Relaxed point defects in Hf2CAu (Pmmn)

Each is one defect in a periodic cell, named by the atoms that it adds and removes. Nearby atoms may have rearranged, and its site needn't be the most stable one. Unless it was free, the lattice is the bulk crystal's, which may come from another functional.

One interstitial He atom (Au12C12HeHf24), relaxed in r2SCAN with the lattice free:
49
Lattice="-0.0001 -9.2502 0.0002 -9.6937 0.0002 -0.8738 -0.8163 13.8749 -8.7173" pbc="T T T"
Hf -9.815 5.769 -8.927
Hf -9.749 10.394 -8.887
C -9.76 3.462 -8.621
Hf -6.459 5.769 -8.6
C -9.76 8.075 -8.621
Hf -6.532 10.394 -8.567
C -6.567 3.464 -8.318
Hf -3.289 5.769 -8.262
C -6.567 8.073 -8.318
Hf -3.288 10.394 -8.259
C -3.312 3.457 -8.04
C -3.312 8.081 -8.04
He -8.252 5.764 -7.575
Hf -8.312 3.22 -6.877
Hf -8.312 8.317 -6.876
Hf -5.072 3.459 -6.613
Hf -5.072 8.078 -6.613
Hf -1.84 3.454 -6.336
Hf -1.84 8.083 -6.337
Au -6.601 1.144 -5.695
Au -6.545 5.769 -5.676
Au -3.573 1.144 -5.428
Au -3.57 5.769 -5.42
Au -0.529 1.144 -5.16
Au -0.598 5.769 -5.16
Au -6.945 -1.165 -4.179
Au -6.947 3.453 -4.179
Au -3.688 -1.17 -3.867
Au -3.688 3.457 -3.867
Au -0.457 -1.171 -3.606
Au -0.454 3.459 -3.606
Hf -8.648 -3.48 -3.341
Hf -8.646 1.143 -3.337
Hf -5.406 -3.481 -2.968
Hf -5.409 1.144 -2.997
Hf -2.21 -3.481 -2.68
Hf -2.202 1.144 -2.706
C -7.186 -3.481 -1.596
C -7.184 1.144 -1.555
Hf -7.202 -5.79 -1.337
C -3.951 -3.481 -1.257
Hf -7.202 -1.172 -1.337
C -3.94 1.144 -1.283
Hf -3.966 -5.784 -1.039
C -0.712 -3.481 -0.997
Hf -3.966 -1.178 -1.039
C -0.721 1.144 -1.021
Hf -0.746 -5.784 -0.773
Hf -0.746 -1.178 -0.773
